Relaxed structures: amorphous SiO2/HfO2 with an oxide layer of 75% Al and 25% U

Each slab has the added oxide between SiO2 below and HfO2 above. Learned potentials melted, quenched and relaxed it. DFT then relaxed only its middle, for up to 12 steps.

A slab (Al6Hf24O111Si24U2), relaxed in r2SCAN:
167
Lattice="10.5 0 0 0 10.5 0 0 0 29" pbc="T T F"
O 4.412 6.795 5.236
O 7.144 5.593 5.338
O 6.762 8.245 5.376
O 9.366 8.758 5.385
O 7.743 0.365 5.57
O 1.712 7.989 5.566
O 9.973 4.476 5.819
O 1.966 5.513 5.772
Si 6.051 6.814 5.751
Si 2.872 6.86 5.957
Si 7.913 9.271 5.965
O 7.751 3.126 6.115
Si 8.308 4.665 6.141
O 5.55 1.588 6.246
Si 0.274 8.526 6.204
Si 7.18 1.645 6.445
Si 0.908 4.649 6.678
O 0.64 10.018 6.696
O 3.124 0.401 6.797
O 1.903 3.441 7.201
Si 4.538 0.977 7.364
O 5.881 6.712 7.363
O 10.245 7.582 7.404
O 8.402 5.485 7.538
O 3.268 7.054 7.535
O 7.734 9.245 7.614
Si 1.796 0.036 7.667
O 4.245 4.676 7.739
O 7.498 1.3 8.023
O 0.429 5.288 8.111
Si 4.544 6.226 8.121
Si 3.195 3.532 8.213
Si 9.655 6.299 8.189
O 5.365 10.351 8.214
O 4.045 2.17 8.322
O 1.057 1.199 8.561
Si 6.973 10.341 8.572
O 2.264 9.379 8.712
O 4.457 6.25 9.742
O 9.411 6.657 9.739
O 2.904 4.037 9.755
O 9.609 10.439 9.842
Si 0.366 0.945 10.001
O 7.155 9.881 10.084
Si 2.081 9.272 10.322
O 0.997 8.11 10.573
O 10.302 2.237 10.739
Si 3.619 5.189 10.676
O 1.473 0.173 10.891
Si 8.529 9.947 10.948
Si 10.098 7.433 10.991
O 3.493 9.082 11.078
O 2.441 5.962 11.505
O 9.005 8.503 11.507
O 4.6 4.642 11.827
O 5.368 0.274 12.133
O 8.26 0.429 12.179
Si 10.177 2.886 12.205
O 0.873 3.966 12.176
O 10.45 6.429 12.228
O 8.73 3.542 12.446
Si 4.145 9.787 12.383
Si 1.238 5.486 12.46
Al 6.792 0.391 13.073
O 3.016 0.015 13.279
O 4.834 8.539 13.255
O 0.022 1.931 13.494
Al 4.825 4.844 13.49
Al 7.744 3.466 13.828
O 6.614 1.955 14.021
O 1.736 5.442 14.036
O 6.372 4.46 14.136
O 0.144 8.537 14.282
O 3.79 3.69 14.502
O 4.292 6.306 14.469
O 6.983 9.821 14.453
Si 4.494 7.962 14.694
Si 2.352 4.333 15.035
Al 2.938 10.445 14.973
O 8.643 3.132 15.309
O 3.199 8.731 15.31
Hf 10.252 2.045 15.392
O 9.316 0.186 15.491
O 4.319 0.969 15.556
O 1.261 3.345 15.664
U 5.576 2.398 15.792
Si 7.781 10.121 15.778
O 1.527 0.418 15.961
O 5.485 7.728 16.023
U 0.207 8.963 16.008
O 2.812 4.962 16.476
O 7.07 0.826 16.624
Hf 4.562 5.978 16.567
O 5.814 4.242 16.674
O 8.166 8.825 16.71
O 1.136 7.753 17.134
O 5.348 2.071 17.888
O 0.192 2.399 17.883
O 0.342 5.586 17.903
O 0.109 9.921 17.876
O 2.832 2.402 17.968
O 8.202 6.085 17.983
O 3.393 6.82 17.969
Hf 1.583 4.078 18.081
O 5.769 6.155 18.2
Hf 6.987 7.875 18.171
Hf 1.768 0.764 18.322
O 2.835 9.535 18.259
O 6.024 9.7 18.323
O 7.795 2.603 18.369
Al 6.834 0.945 18.508
Hf 7.111 4.464 18.5
Al 2.134 7.923 18.672
O 8.418 0.553 19.424
O 3.267 4.458 19.363
Hf 9.737 6.087 19.4
O 8.533 8.003 19.481
Hf 9.514 2.522 19.551
Hf 4.259 2.562 19.564
Hf 4.44 9.632 19.638
Hf 9.707 9.591 19.648
Hf 4.341 6.213 19.704
O 0.64 7.821 19.835
O 3.229 0.847 19.886
O 8.617 4.411 19.862
O 0.517 0.83 20.016
O 0.62 4.097 19.969
O 5.766 4.27 20.005
O 5.824 7.822 20.029
O 5.79 0.973 20.067
O 3.258 7.894 20.134
O 4.675 2.578 21.702
O 9.929 2.577 21.678
O 4.674 6.078 21.7
O 9.928 6.076 21.677
O 4.674 9.577 21.701
O 9.928 9.576 21.678
O 1.957 2.57 21.887
O 7.202 2.58 21.885
O 1.956 6.072 21.884
O 7.201 6.077 21.886
O 1.957 9.573 21.887
O 7.199 9.578 21.888
Hf 0.843 0.822 22.166
Hf 6.087 0.828 22.183
Hf 0.842 4.322 22.163
Hf 6.087 4.327 22.183
Hf 0.842 7.823 22.163
Hf 6.087 7.826 22.183
Hf 3.422 2.571 23.285
Hf 8.679 2.577 23.265
Hf 3.421 6.072 23.282
Hf 8.679 6.075 23.265
Hf 3.423 9.571 23.285
Hf 8.678 9.576 23.265
O 9.97 0.826 23.633
O 9.973 4.323 23.633
O 9.972 7.827 23.632
O 2.274 0.821 23.706
O 4.718 0.825 23.657
O 7.531 0.829 23.7
O 2.275 4.322 23.7
O 4.718 4.325 23.659
O 7.533 4.328 23.701
O 2.274 7.821 23.701
O 4.718 7.823 23.658
O 7.532 7.826 23.699

A slab (Al6Hf24O111Si24U2), relaxed in r2SCAN:
167
Lattice="10.5 0 0 0 10.5 0 0 0 29" pbc="T T F"
O 4.008 6.889 5.227
O 0.987 2.714 5.365
O 1.86 5.415 5.353
O 1.375 8.033 5.411
O 0.278 0.039 5.557
O 5.607 4.732 5.597
O 6.736 7.254 5.612
Si 2.464 6.873 5.823
O 9.162 8.438 5.765
O 5.872 1.86 5.948
Si 5.41 6.345 5.921
Si 0.933 4.253 5.986
O 9.908 4.815 6.092
Si 0.179 8.973 6.064
Si 1.073 1.298 6.216
O 6.916 9.828 6.21
O 2.594 0.757 6.438
Si 6.163 3.413 6.414
O 7.766 3.491 6.433
Si 7.649 8.38 6.402
Si 6.219 0.589 6.945
Si 8.824 4.387 7.232
O 2.664 7.051 7.444
O 1.383 4.031 7.516
O 5.21 6.527 7.519
O 4.829 0.07 7.641
O 0.527 1.597 7.746
O 0.377 8.959 7.662
Si 3.307 0.58 7.893
O 5.564 3.476 7.915
O 8.032 5.595 7.912
O 7.77 8.082 8.013
O 7.292 1.156 8.057
Si 3.836 6.4 8.37
O 3.392 2.081 8.515
Si 0.557 3.048 8.495
O 9.531 3.603 8.473
O 3.46 4.846 8.493
Si 4.21 3.451 8.779
O 2.446 10.055 8.855
Si 7.905 6.806 8.972
Si 1.056 9.312 9.053
Si 7.48 1.163 9.71
O 9.257 6.902 9.828
O 4.076 7.161 9.757
O 0.068 10.331 9.786
O 6.667 6.671 9.981
O 1.161 7.987 9.976
O 0.716 2.739 10.081
O 8.497 2.309 10.235
O 4.455 3.406 10.397
O 8.061 10.282 10.37
O 6.075 1.437 10.481
Si 5.321 7.053 10.8
Si 10.395 7.439 10.831
Si 9.557 10.182 11.021
Si 9.904 2.445 11.058
Si 5.161 2.376 11.416
O 5.51 8.502 11.557
O 0.41 6.193 11.699
O 9.797 8.719 11.693
O 9.938 1.021 11.889
O 5.021 5.917 11.868
O 9.869 3.694 12.046
O 4.267 1.481 12.47
O 5.862 3.275 12.629
Si 10.111 5.159 12.662
O 8.652 5.811 12.902
Al 5.243 4.909 13.211
Si 5.742 8.533 13.156
O 7.149 7.81 13.514
O 4.501 7.784 13.893
O 0.405 5.045 14.043
O 5.862 9.922 14.017
Si 7.671 6.378 14.053
O 3.971 4.241 14.273
O 6.474 5.375 14.306
U 4.935 2.024 14.425
O 7.127 1.417 14.962
Al 7.117 10.189 15.326
O 3.379 1.867 15.358
O 8.566 6.578 15.423
O 8.604 9.384 15.592
O 8.675 3.701 15.724
O 3.02 9.566 15.718
Hf 10.098 4.963 15.826
U 4.29 8.316 15.914
O 5.634 3.093 16.018
O 3.028 6.515 15.978
Hf 3.165 4.631 16.089
Al 7.402 2.672 16.171
Al 9.364 7.998 16.217
O 1.276 3.775 16.332
O 5.738 7.069 16.35
O 0.25 6.886 16.477
O 5.959 9.976 16.669
O 7.491 2.125 17.851
O 4.278 4.942 17.856
O 9.777 4.887 18.044
O 9.69 8.575 17.983
O 2.071 1.397 18.063
O 10.068 1.428 18.098
O 1.827 8.531 18.168
O 4.718 8.459 18.244
Hf 0.822 3.134 18.323
O 1.778 5.058 18.294
Hf 5.758 6.379 18.262
O 5.094 1.46 18.441
O 6.779 4.642 18.409
Al 5.725 10.232 18.436
Hf 0.726 6.767 18.465
Hf 0.835 10.304 18.503
Al 6.121 2.968 18.849
O 7.474 6.93 19.192
O 7.373 10.139 19.247
Hf 8.594 1.48 19.489
Hf 3.446 1.481 19.625
Hf 8.486 4.831 19.582
Hf 8.573 8.533 19.645
Hf 3.257 4.959 19.68
Hf 3.282 8.503 19.689
O 2.208 3.161 19.835
O 9.95 3.216 19.989
O 4.755 6.562 20.039
O 9.903 6.745 20.049
O 2.218 6.781 19.969
O 2.186 10.267 19.979
O 7.437 3.046 20.131
O 4.738 3.311 20.055
O 4.722 10.151 20.075
O 9.943 10.201 20.059
O 3.573 1.447 21.74
O 8.823 1.45 21.729
O 3.573 4.946 21.741
O 8.827 4.952 21.726
O 3.569 8.454 21.741
O 8.823 8.461 21.726
O 6.101 1.448 21.934
O 0.855 1.451 21.932
O 0.855 4.948 21.928
O 6.101 4.951 21.927
O 0.852 8.453 21.933
O 6.099 8.451 21.928
Hf 4.987 3.199 22.221
Hf 10.24 3.199 22.211
Hf 4.986 6.7 22.221
Hf 10.242 6.7 22.21
Hf 4.984 10.2 22.224
Hf 10.238 10.203 22.214
Hf 2.324 1.448 23.326
Hf 7.578 1.449 23.317
Hf 2.323 4.946 23.324
Hf 7.577 4.951 23.311
Hf 2.322 8.45 23.327
Hf 7.576 8.451 23.313
O 1.176 3.2 23.748
O 3.621 3.196 23.697
O 6.431 3.204 23.742
O 8.871 3.202 23.682
O 1.179 6.697 23.742
O 3.621 6.699 23.697
O 6.433 6.702 23.741
O 8.874 6.703 23.679
O 1.177 10.201 23.748
O 3.62 10.199 23.702
O 6.431 10.198 23.746
O 8.872 10.203 23.689

A slab (Al6Hf24O111Si24U2), relaxed in r2SCAN:
167
Lattice="10.5 0 0 0 10.5 0 0 0 29" pbc="T T F"
O 7.545 0.778 5.16
O 10.329 0.141 5.277
O 1.851 8.677 5.388
O 4.796 1.503 5.504
O 2.401 5.958 5.606
O 2.276 0.732 5.654
O 6.737 3.185 5.673
Si 8.825 0.057 5.889
Si 6.364 1.635 5.918
O 4.416 7.71 5.89
O 8.548 8.969 5.884
Si 2.773 7.508 6.042
Si 1.202 10.078 5.982
O 6.147 5.694 6.084
O 2.776 3.269 6.164
Si 3.366 1.736 6.271
O 0.393 4.509 6.62
Si 2.027 4.667 6.574
Si 6.69 4.343 6.785
O 9.346 6.672 6.825
Si 5.548 6.995 6.846
Si 8.456 7.984 7.15
O 8.212 4.478 7.328
O 8.913 0.657 7.421
Si 9.656 5.201 7.436
O 6.854 7.806 7.358
O 6.475 1.238 7.5
O 2.497 7.604 7.641
O 0.888 9.844 7.572
O 3.584 1.217 7.787
O 5.593 3.934 7.927
O 2.55 5.073 8.062
O 4.798 6.534 8.206
Si 7.773 1.135 8.483
O 9.142 8.653 8.454
Si 3.217 6.475 8.552
Si 0.05 9.358 8.874
O 10.115 5.268 8.983
O 8.299 2.481 9.188
Si 3.774 1.261 9.333
Si 5.3 3.678 9.518
O 7.233 0.202 9.71
O 5.144 2.067 9.698
O 3.882 10.205 9.736
O 0.799 8.152 9.758
O 0.163 0.073 10.001
O 2.537 2.052 10.027
O 3.163 6.715 10.116
O 3.94 4.219 10.214
O 6.615 4.162 10.343
Si 7.884 3.173 10.591
Si 10.325 4.97 10.552
O 1.282 4.312 10.733
Si 2.633 3.438 10.889
O 9.138 4.012 11.128
Si 6.804 0.464 11.269
Si 0.629 7.691 11.328
Si 3.922 9.942 11.33
O 10.189 6.371 11.361
O 7.356 2.012 11.636
Si 0.765 10.437 11.552
Si 3.466 7.047 11.663
O 4.293 8.444 11.75
O 5.215 0.36 11.785
O 2.4 10.296 11.795
O 0.095 9.029 12.079
O 7.607 9.903 12.129
O 1.954 7.285 12.192
O 2.826 3.084 12.424
O 0.345 1.199 12.45
O 4.302 6.004 12.522
O 5.387 3.251 13.386
O 9.095 2.638 13.742
Al 5.056 4.999 13.665
Al 7.918 9.984 13.798
Si 10.172 1.418 13.932
Al 3.69 2.785 13.86
Hf 7.256 2.924 14.203
O 6.702 5.341 14.219
O 9.426 0.053 14.316
O 6.769 0.832 14.427
O 7.45 8.498 14.636
O 3.724 1.324 14.788
O 3.717 4.391 14.785
Al 7.533 6.712 14.932
Al 5.186 0.513 15.166
O 0.639 1.831 15.154
O 9.198 6.403 15.277
O 5.03 9.308 15.599
O 7.397 3.031 16.118
O 1.807 6.552 16.213
O 4.274 6.699 16.203
Al 6.623 8.81 16.196
O 10.378 4.274 16.294
Hf 3.088 4.874 16.625
O 6.81 7.092 16.559
U 3.181 8.131 16.735
O 5.434 1.264 16.787
O 2.515 2.981 16.845
O 1.725 9.255 16.904
U 10.1 5.983 17.007
Hf 0.317 2.198 17.097
O 9.221 1.024 17.233
Hf 3.517 1.393 17.516
Hf 7.349 1.609 17.461
O 7.27 9.762 17.533
O 4.808 4.756 17.909
O 9.665 7.628 17.935
O 3.946 9.856 17.941
O 1.541 5.034 18.07
O 8.18 5.343 18.052
O 1.574 0.93 18.188
Hf 6.294 6.267 18.326
O 4.636 7.527 18.601
O 9.845 3.097 18.666
O 1.922 7.723 18.994
O 6.943 2.754 19.08
O 4.11 2.076 19.195
Hf 8.302 9.197 19.279
Hf 1.519 9.69 19.256
O 6.989 7.767 19.503
Hf 8.544 4.094 19.589
Hf 5.034 9.198 19.618
Hf 4.992 3.72 19.679
Hf 1.613 5.921 19.754
O 10.153 9.935 19.928
O 6.746 10.306 20.048
O 6.573 5.091 20.089
O 10.196 5.382 20.147
O 3.36 5.048 20.183
O 3.244 10.057 20.227
O 1.489 3.778 21.779
O 4.99 3.778 21.776
O 8.493 3.78 21.774
O 1.482 9.029 21.771
O 4.991 9.028 21.771
O 8.501 9.03 21.771
O 1.489 1.056 21.966
O 4.991 1.053 21.967
O 8.492 1.056 21.963
O 1.488 6.304 21.967
O 4.989 6.303 21.968
O 8.49 6.306 21.963
Hf 3.237 5.189 22.261
Hf 6.74 5.189 22.258
Hf 10.238 5.187 22.259
Hf 3.238 10.442 22.255
Hf 6.743 10.441 22.253
Hf 10.241 10.437 22.256
Hf 1.489 2.522 23.361
Hf 4.991 2.525 23.358
Hf 8.492 2.523 23.357
Hf 1.487 7.776 23.355
Hf 4.99 7.775 23.355
Hf 8.492 7.775 23.354
O 3.24 3.818 23.734
O 6.742 3.817 23.729
O 10.236 3.815 23.733
O 3.236 9.068 23.723
O 6.743 9.068 23.723
O 10.241 9.067 23.734
O 3.24 1.376 23.782
O 6.741 1.376 23.781
O 10.24 1.372 23.784
O 3.238 6.629 23.783
O 6.74 6.628 23.782
O 10.237 6.624 23.783

A slab (Al6Hf24O111Si24U2), relaxed in r2SCAN:
167
Lattice="10.5 0 0 0 10.5 0 0 0 29" pbc="T T F"
O 6.318 6.711 5.343
O 3.939 5.173 5.366
O 8.316 8.392 5.522
O 1.421 1.264 5.597
O 9.181 1.003 5.663
O 1.202 4.577 5.662
O 3.978 0.631 5.798
O 5.67 9.144 5.83
O 0.269 9.429 5.798
O 8.992 4.563 5.86
O 10.44 6.802 5.87
O 6.534 1.057 6.022
Si 5.37 5.598 6.035
Si 6.825 8.054 6.105
Si 0.126 0.5 6.181
O 6.305 4.277 6.191
Si 9.786 8.22 6.228
Si 2.709 4.539 6.254
Si 10.389 5.257 6.343
Si 5.329 0.082 6.473
Si 2.78 1.459 6.466
O 3.137 3.019 6.551
Si 7.97 1.132 6.745
Si 7.769 4.099 6.85
O 8.038 2.604 7.38
O 4.993 6.322 7.436
O 2.613 5.385 7.638
O 7.034 8.044 7.734
O 0.086 0.824 7.793
O 9.595 8.329 7.844
O 8.042 10.459 7.857
O 2.591 0.856 7.967
O 10.423 5.112 7.977
O 5.168 0.045 8.095
O 7.86 4.992 8.2
Si 8.206 8.943 8.422
Si 3.793 6.082 8.479
Si 1.27 0.757 8.894
Si 9.235 4.966 9.069
O 4.825 2.374 9.416
O 3.349 7.344 9.365
Si 5.14 0.794 9.542
O 4.304 4.947 9.558
O 9.296 3.549 9.843
O 1.48 9.973 9.843
O 0.937 2.001 9.908
O 8.225 9.121 10.021
O 9.248 6.135 10.149
O 6.542 0.609 10.339
O 4.008 0.09 10.448
Si 4.44 3.598 10.452
Si 10.017 2.386 10.629
O 9.114 1.075 10.751
O 1.454 6.337 10.9
Si 2.858 7.056 10.9
Si 7.92 10.48 10.883
Si 2.581 10.152 11.045
O 3.08 3.281 11.231
Al 10.345 6.652 11.336
O 5.674 3.655 11.523
O 2.847 8.63 11.601
O 3.931 6.507 11.949
O 2.075 0.679 12.145
O 0.108 2.983 12.081
Al 1.94 2.412 12.152
O 10.204 8.081 12.339
O 7.892 10.091 12.447
O 5.772 8.613 12.635
O 7.981 3.571 12.847
Al 4.199 8.014 12.791
Si 6.376 3.529 12.962
O 9.791 5.77 12.995
Al 9.574 3.993 13.27
Si 7.084 9.051 13.398
Si 9.55 7.335 13.591
O 6.023 2.141 13.795
O 8.017 7.766 13.813
O 2.088 2.875 13.854
O 5.868 4.734 13.949
O 3.425 8.258 14.271
O 2.021 5.546 14.828
O 6.768 9.842 14.789
O 10.034 3.749 14.985
O 10.314 7.557 15.027
Al 2.956 7.015 15.259
Hf 6.617 1.175 15.378
O 8.555 1.617 15.484
U 1.822 3.732 15.584
Hf 5.664 4.892 15.85
O 4.005 3.557 16.066
O 4.293 6.352 16.19
O 6.786 3.134 16.42
O 7.387 5.813 16.379
Si 0.365 7.361 16.507
O 2.011 2.156 16.658
O 1.958 7.552 16.677
U 8.811 3.07 16.845
O 10.37 5.975 17.192
O 6.949 0.647 17.462
O 0.108 3.523 17.475
O 10.075 8.403 17.585
O 2.343 4.74 17.819
O 7.392 8.317 17.82
O 4.28 1.038 17.946
O 9.677 1.147 17.874
Hf 8.411 6.543 17.876
O 4.336 8.406 18.023
Hf 3.61 3.004 18.059
O 5.054 4.735 18.075
Hf 3.589 6.424 18.152
Hf 8.473 10.006 18.197
O 8.405 4.533 18.373
Al 3.6 9.966 18.48
O 1.902 9.957 18.938
Hf 0.62 4.756 19.13
Hf 5.994 1.142 19.313
Hf 0.576 1.384 19.336
O 7.284 2.619 19.347
O 2.026 2.746 19.309
O 1.924 6.688 19.329
Hf 5.985 8.209 19.373
Hf 0.731 8.27 19.423
Hf 6.476 4.434 19.49
O 7.108 6.425 19.453
O 9.918 6.521 19.737
O 7.207 9.985 19.736
O 4.791 2.924 19.807
O 9.916 9.932 19.81
O 10.073 3.044 19.906
O 4.631 6.61 19.861
O 4.662 9.966 19.902
O 0.614 1.219 21.473
O 5.864 1.22 21.475
O 0.615 4.729 21.471
O 5.865 4.725 21.475
O 0.616 8.226 21.472
O 5.865 8.226 21.475
O 3.337 1.229 21.669
O 8.586 1.23 21.668
O 3.337 4.729 21.669
O 8.586 4.729 21.667
O 3.337 8.228 21.668
O 8.588 8.227 21.668
Hf 4.452 2.979 21.961
Hf 9.7 2.98 21.958
Hf 4.452 6.48 21.958
Hf 9.703 6.479 21.956
Hf 4.453 9.978 21.958
Hf 9.703 9.979 21.956
Hf 1.867 1.226 23.057
Hf 7.117 1.226 23.059
Hf 1.866 4.728 23.057
Hf 7.117 4.728 23.059
Hf 1.867 8.227 23.057
Hf 7.119 8.227 23.058
O 0.574 2.98 23.427
O 5.824 2.978 23.433
O 0.573 6.48 23.429
O 5.824 6.482 23.431
O 0.573 9.978 23.429
O 5.824 9.979 23.431
O 3.014 2.978 23.485
O 8.265 2.979 23.485
O 3.014 6.477 23.483
O 8.266 6.476 23.483
O 3.014 9.978 23.482
O 8.265 9.977 23.481

A slab (Al6Hf24O111Si24U2), relaxed in r2SCAN:
167
Lattice="10.5 0 0 0 10.5 0 0 0 29" pbc="T T F"
O 1.486 5.811 5.134
O 1.448 0.438 5.428
O 2.027 2.975 5.39
O 0.643 8.482 5.49
O 9.312 0.175 5.809
O 3.98 1.221 5.805
Si 1.259 4.335 5.847
O 10.128 4.132 5.887
O 6.756 0.891 5.971
Si 1.515 7.2 6.043
Si 0.287 9.986 6.05
Si 2.407 1.551 6.124
O 5.111 9.277 6.052
O 3.102 7.544 6.257
Si 5.26 0.381 6.376
Si 8.188 0.898 6.783
Si 4.492 8.036 6.935
O 8.543 2.497 7.11
Si 9.067 4.085 7.142
O 7.865 5.227 7.064
O 5.612 6.841 7.13
O 1.867 4.511 7.351
O 0.76 6.857 7.449
O 0.387 9.993 7.673
O 2.063 1.444 7.754
Si 6.961 6.324 7.929
O 5.217 0.581 7.977
O 8.077 10.421 8.128
Si 0.943 5.465 8.27
O 10.018 4.666 8.393
O 7.754 7.709 8.362
O 4.125 8.691 8.392
Si 0.948 0.635 8.674
Si 7.72 9.162 9.081
Si 4.861 9.972 9.085
O 10.33 1.72 9.223
O 6.547 5.497 9.277
O 1.671 5.738 9.684
O 6.245 9.403 9.713
O 1.55 10.232 9.872
O 8.124 3.509 10.066
O 4.034 0.145 10.228
O 8.758 9.197 10.313
Si 9.39 2.482 10.374
Si 7.153 4.736 10.588
O 8.616 1.275 11.116
Si 1.93 6.404 11.148
O 1.115 7.833 11.137
Si 1.276 9.424 11.243
O 10.444 3.286 11.287
O 8.086 5.842 11.365
O 3.466 6.734 11.529
Si 8.955 10.256 11.531
O 5.908 4.368 11.603
Si 3.73 0.339 11.766
O 2.881 1.687 11.87
O 0.021 10.174 11.891
O 1.249 5.39 12.232
O 2.615 9.657 12.235
Si 0.449 4.029 12.628
O 6.472 7.591 12.595
O 5.049 0.222 12.652
Al 4.692 7.05 12.715
Si 7.799 6.617 12.758
O 8.025 9.904 12.772
Si 5.298 4.142 13.159
O 9.114 7.41 13.342
Si 2.749 2.291 13.383
O 3.828 3.47 13.352
O 1.317 3.001 13.523
O 9.714 4.381 13.574
O 4.95 5.663 13.749
Hf 6.368 9.685 13.71
O 6.257 3.099 13.856
O 7.494 5.505 13.903
O 4.447 8.412 13.871
O 0.574 9.286 14.077
O 2.86 0.974 14.373
Hf 2.66 9.473 14.576
Si 8.613 4.629 14.725
O 1.948 7.388 14.804
U 10.341 7.782 15.007
O 6.943 0.586 15.143
Al 6.666 2.387 15.374
O 6.859 8.52 15.394
O 8.192 3.329 15.556
O 9.297 5.778 15.714
U 5.366 7.11 15.937
O 6.417 5.711 16.311
O 3.969 8.725 16.274
O 9.314 9.369 16.309
O 1.546 9.277 16.356
Al 7.608 10.096 16.525
O 5.398 2.515 16.569
O 3.645 6.163 16.605
Al 2.31 7.492 16.622
O 0.528 7.023 16.887
Al 0.179 9.861 17.363
O 8.239 0.883 17.748
O 6.281 9.847 17.706
O 0.531 1.018 17.782
Hf 9.484 5.752 17.835
O 0.215 4.012 17.902
O 2.89 4.199 18.072
O 8.252 7.298 18.057
O 3.424 0.652 18.179
Hf 4.32 2.664 18.162
O 8.227 4.137 18.231
O 2.736 7.681 18.323
Hf 9.561 2.411 18.39
O 5.262 7.271 18.354
Al 3.932 5.786 18.478
Hf 4.288 9.266 18.498
O 5.238 4.573 18.752
O 0.52 9.275 19.002
Hf 7.019 0.444 19.431
O 5.812 2.129 19.398
O 0.323 6.04 19.424
Hf 1.795 0.762 19.487
Hf 1.528 4.157 19.516
Hf 7.02 7.741 19.527
Hf 6.877 3.993 19.685
Hf 1.399 7.689 19.827
O 0.486 2.379 19.85
O 5.636 9.418 19.949
O 8.245 2.281 20.011
O 2.947 2.441 19.969
O 2.902 5.875 20.024
O 8.197 9.365 20.012
O 7.556 5.878 20.145
O 2.845 9.442 20.072
O 9.901 0.641 21.648
O 4.654 0.631 21.66
O 4.658 4.134 21.658
O 9.902 4.138 21.652
O 4.658 7.626 21.663
O 9.905 7.635 21.653
O 2.127 0.626 21.844
O 2.127 4.126 21.846
O 7.373 0.641 21.852
O 7.375 4.143 21.857
O 2.131 7.625 21.851
O 7.376 7.638 21.855
Hf 3.243 2.378 22.137
Hf 8.489 2.39 22.137
Hf 3.245 5.874 22.141
Hf 8.491 5.89 22.141
Hf 3.244 9.377 22.142
Hf 8.488 9.39 22.135
Hf 0.654 0.629 23.232
Hf 5.905 0.636 23.246
Hf 0.655 4.126 23.235
Hf 5.904 4.136 23.248
Hf 0.656 7.627 23.236
Hf 5.907 7.633 23.25
O 4.611 2.386 23.615
O 9.861 2.386 23.608
O 4.608 5.878 23.623
O 9.859 5.884 23.614
O 4.607 9.383 23.621
O 9.858 9.39 23.606
O 1.803 2.375 23.659
O 7.054 2.387 23.668
O 1.8 5.873 23.66
O 7.053 5.89 23.674
O 1.799 9.376 23.66
O 7.05 9.387 23.665
